Relaxed structures: KGaSe2

In KGaSe2, one Se atom in 16 was replaced by S or As. All runs used one cell of 32 atoms, in which the atoms and the lattice relaxed.

KGaSe2 (C2/c), relaxed in r2SCAN+D3(BJ)-ATM:
{"group": "C2/c", "cell": {"a": 8.323, "b": 10.55, "c": 6.276, "beta": 121.69}, "sites": [["Ga", "4e", 0, 0.493, 0.75], ["K", "4e", 0, 0.1255, 0.25], ["Se", "8f", 0.1897, 0.3805, 0.1415]]}

S substituting for Se in KGaSe2 (C2/c), 1 in 16, relaxed in HSE06:
32
Lattice="-0.009 10.8141 0.0093 -7.5865 -5.3958 5.3577 1.976 0.0078 10.7179" pbc="T T T"
K -0.809 1.392 1.337
Ga -0.833 5.457 1.371
Se -2.773 4.134 1.967
Se -4.833 1.266 3.437
Se -0.542 6.636 3.472
K -2.476 -1.402 4.016
Ga -2.494 5.329 4.066
Se -0.122 1.256 4.604
Se -4.449 6.667 4.6
Se -6.463 -1.235 6.127
S -2.272 4.278 6.106
Ga 0.169 0.064 6.695
K -4.01 1.471 6.655
Ga -4.133 5.489 6.689
K 0.12 6.779 6.718
Se -1.785 -1.243 7.285
Se -6.06 4.149 7.292
Se 0.459 1.258 8.787
Se -3.826 6.656 8.792
K -1.485 4.021 9.328
K -5.738 -1.365 9.365
Ga -1.489 -0.055 9.379
Ga -5.775 5.343 9.383
Se -3.432 1.269 9.959
Se 0.833 6.648 9.989
Se -1.2 -1.235 11.476
Se -5.489 4.155 11.477
Ga -3.145 0.089 12.06
K -3.135 6.795 12.059
Se -5.09 -1.231 12.65
K -4.815 4.025 14.748
Ga -4.797 -0.05 14.751

S substituting for Se in KGaSe2 (C2/c), 1 in 16, relaxed in PBEsol:
32
Lattice="-0.015 10.5219 0.0021 -7.3446 -5.2492 5.376 1.8558 -0.0006 10.6643" pbc="T T T"
K -0.782 1.324 1.335
Ga -0.809 5.318 1.366
Se -4.626 1.285 3.438
Se -0.492 6.514 3.451
K -2.411 -1.327 4.013
Ga -2.431 5.189 4.055
Se -0.195 1.268 4.596
Se -4.378 6.538 4.603
Se -6.204 -1.239 6.131
S -2.179 4.123 6.083
K -3.9 1.396 6.648
Ga 0.131 0.052 6.668
Ga -4.033 5.343 6.678
K 0.073 6.551 6.685
Se -1.81 -1.271 7.271
Se -5.943 3.983 7.293
Se 0.457 1.264 8.744
Se -3.692 6.525 8.765
Ga -1.48 -0.064 9.348
K -1.478 3.932 9.294
K -5.587 -1.302 9.359
Ga -5.627 5.193 9.37
Se -3.41 1.278 9.941
Se 0.703 6.513 9.944
Se -1.158 -1.262 11.43
Se -5.305 3.981 11.444
Ga -3.091 0.078 12.025
K -3.087 6.57 12.019
Se -5.021 -1.259 12.631
Se -0.879 3.975 12.636
Ga -4.697 -0.054 14.713
K -4.721 3.939 14.704

S substituting for Se in KGaSe2 (C2/c), 1 in 16, relaxed in r2SCAN:
32
Lattice="-0.0095 10.7077 0.0027 -7.4609 -5.3456 5.3809 1.8947 0.001 10.6886" pbc="T T T"
K -0.791 1.366 1.336
Ga -0.818 5.413 1.369
Se -4.726 1.275 3.447
Se -0.521 6.592 3.466
K -2.449 -1.374 4.021
Ga -2.463 5.27 4.062
Se -0.168 1.262 4.599
Se -4.413 6.615 4.604
Se -6.326 -1.234 6.143
S -2.228 4.214 6.097
Ga 0.138 0.06 6.682
K -3.955 1.435 6.658
Ga -4.084 5.432 6.688
K 0.083 6.69 6.704
Se -1.806 -1.259 7.279
Se -6.001 4.08 7.299
Se 0.443 1.258 8.768
Se -3.765 6.603 8.785
K -1.492 3.987 9.312
K -5.666 -1.347 9.374
Ga -1.497 -0.066 9.367
Ga -5.706 5.279 9.385
Se -3.431 1.27 9.952
Se 0.752 6.599 9.962
Se -1.195 -1.249 11.459
Se -5.406 4.084 11.471
Ga -3.132 0.087 12.048
K -3.124 6.708 12.042
Se -5.067 -1.246 12.646
Se -0.852 4.075 12.655
Ga -4.761 -0.058 14.741
K -4.784 3.988 14.734

S substituting for Se in KGaSe2 (C2/c), 1 in 16, relaxed in r2SCAN+D3(BJ)-ATM:
32
Lattice="-0.0106 10.5435 -0.003 -7.3779 -5.2656 5.3903 1.8283 -0.0049 10.6382" pbc="T T T"
K -0.779 1.326 1.333
Ga -0.809 5.338 1.363
Se -4.656 1.281 3.454
Se -0.512 6.516 3.456
K -2.436 -1.333 4.016
Ga -2.445 5.183 4.05
Se -0.204 1.263 4.579
Se -4.388 6.531 4.596
Se -6.238 -1.232 6.147
S -2.204 4.125 6.08
K -3.924 1.388 6.648
Ga 0.11 0.059 6.655
Ga -4.055 5.347 6.673
K 0.055 6.561 6.674
Se -1.824 -1.27 7.254
Se -5.964 3.988 7.285
Se 0.419 1.257 8.735
Se -3.734 6.52 8.764
Ga -1.512 -0.075 9.336
K -1.507 3.938 9.278
K -5.629 -1.314 9.362
Ga -5.667 5.188 9.365
Se -3.439 1.267 9.921
Se 0.687 6.516 9.912
Se -1.203 -1.257 11.422
Se -5.359 3.992 11.445
Ga -3.133 0.085 12.011
K -3.126 6.58 12.001
Se -5.059 -1.257 12.612
Se -0.901 3.984 12.596
Ga -4.749 -0.066 14.699
K -4.777 3.94 14.689

As substituting for Se in KGaSe2 (C2/c), 1 in 16, spin-polarized, relaxed in HSE06:
32
Lattice="0.0465 10.9358 -0.0428 -7.5968 -5.5235 5.4007 1.9748 -0.0365 10.7552" pbc="T T T"
K -0.817 1.41 1.334
Ga -0.814 5.541 1.316
Se -0.515 6.713 3.42
Se -4.8 1.214 3.471
Ga -2.462 5.351 4.004
K -2.504 -1.468 4.053
Se -0.152 1.213 4.61
Se -4.413 6.683 4.592
Se -6.473 -1.317 6.129
As -2.091 4.092 6.072
Ga 0.17 0.064 6.721
Ga -4.065 5.439 6.674
K 0.389 6.98 6.663
K -4.283 1.247 6.827
Se -1.751 -1.294 7.318
Se -6.038 4.138 7.287
Se 0.45 1.238 8.823
Se -3.807 6.678 8.77
K -5.847 -1.536 9.444
Ga -1.477 -0.107 9.416
K -1.515 3.997 9.42
Ga -5.731 5.343 9.369
Se -3.434 1.192 10.024
Se 0.882 6.71 9.98
Se -1.165 -1.293 11.512
Se -5.399 4.204 11.491
Ga -3.115 0.005 12.115
K -3.068 6.848 12.064
Se -0.783 4.179 12.626
Se -5.067 -1.311 12.694
Ga -4.779 -0.143 14.8
K -4.733 4.003 14.772

As substituting for Se in KGaSe2 (C2/c), 1 in 16, spin-polarized, relaxed in PBEsol:
32
Lattice="0.0368 10.6463 -0.0518 -7.2873 -5.3761 5.4176 1.8519 -0.0458 10.7176" pbc="T T T"
K -0.771 1.346 1.334
Ga -0.783 5.394 1.313
Se -0.441 6.598 3.388
Se -4.552 1.244 3.465
Ga -2.355 5.194 4.015
K -2.426 -1.402 4.053
Se -0.234 1.251 4.621
Se -4.3 6.537 4.608
Se -6.149 -1.331 6.118
As -1.899 3.951 6.061
Ga 0.128 0.062 6.703
Ga -3.91 5.241 6.653
K 0.278 6.737 6.652
K -4.069 1.234 6.795
Se -1.781 -1.304 7.316
Se -5.897 3.965 7.295
Se -3.622 6.524 8.731
Se 0.465 1.249 8.788
K -5.599 -1.44 9.423
Ga -1.451 -0.106 9.399
K -1.463 3.919 9.399
Ga -5.536 5.19 9.354
Se -3.389 1.215 10.019
Se 0.731 6.569 9.957
Se -1.102 -1.315 11.473
Se -5.176 4.025 11.454
K -2.988 6.624 12.043
Ga -3.033 0.006 12.091
Se -0.848 3.993 12.616
Se -4.966 -1.335 12.686
K -4.606 3.904 14.738
Ga -4.633 -0.146 14.774

As substituting for Se in KGaSe2 (C2/c), 1 in 16, spin-polarized, relaxed in r2SCAN:
32
Lattice="0.0246 10.8392 -0.0471 -7.4318 -5.4623 5.4239 1.889 -0.044 10.7328" pbc="T T T"
K -0.778 1.387 1.328
Ga -0.811 5.493 1.318
Se -0.5 6.689 3.404
Se -4.684 1.242 3.478
Ga -2.426 5.305 4.014
K -2.474 -1.437 4.058
Se -0.204 1.211 4.604
Se -4.375 6.644 4.601
Se -6.31 -1.307 6.144
As -2.021 4.066 6.079
Ga 0.14 0.061 6.71
Ga -3.996 5.401 6.678
K 0.313 6.882 6.652
K -4.161 1.26 6.808
Se -1.771 -1.306 7.318
Se -5.959 4.084 7.299
Se 0.432 1.247 8.803
Se -3.74 6.651 8.769
K -5.746 -1.485 9.449
Ga -1.482 -0.111 9.408
K -1.533 3.973 9.424
Ga -5.646 5.294 9.374
Se -3.434 1.193 10.022
Se 0.766 6.645 9.959
Se -1.146 -1.294 11.501
Se -5.299 4.15 11.49
Ga -3.09 0.011 12.111
K -3.045 6.776 12.056
Se -0.844 4.102 12.629
Se -5.025 -1.327 12.7
Ga -4.731 -0.145 14.796
K -4.714 3.972 14.77

As substituting for Se in KGaSe2 (C2/c), 1 in 16, spin-polarized, relaxed in r2SCAN+D3(BJ)-ATM:
32
Lattice="0.0202 10.6852 -0.0569 -7.3213 -5.3867 5.4364 1.8148 -0.0539 10.6832" pbc="T T T"
K -0.738 1.352 1.317
Ga -0.802 5.418 1.311
Se -0.496 6.63 3.382
Se -4.61 1.258 3.48
Ga -2.398 5.224 4.007
K -2.474 -1.403 4.06
Se -0.254 1.201 4.584
Se -4.35 6.556 4.592
Se -6.19 -1.301 6.148
As -1.963 4 6.07
K 0.285 6.752 6.612
Ga 0.113 0.057 6.684
Ga -3.947 5.322 6.664
K -4.063 1.237 6.777
Se -1.78 -1.329 7.298
Se -5.893 3.987 7.288
Se -3.704 6.583 8.746
Se 0.399 1.255 8.766
K -5.699 -1.446 9.434
Ga -1.496 -0.123 9.378
K -1.571 3.926 9.401
Ga -5.591 5.207 9.354
Se 0.672 6.548 9.904
Se -3.448 1.178 9.99
Se -1.139 -1.297 11.466
Se -5.224 4.069 11.464
K -3.018 6.655 12.011
Ga -3.083 0.005 12.075
Se -0.887 3.994 12.586
Se -4.999 -1.353 12.669
K -4.723 3.913 14.732
Ga -4.712 -0.16 14.754
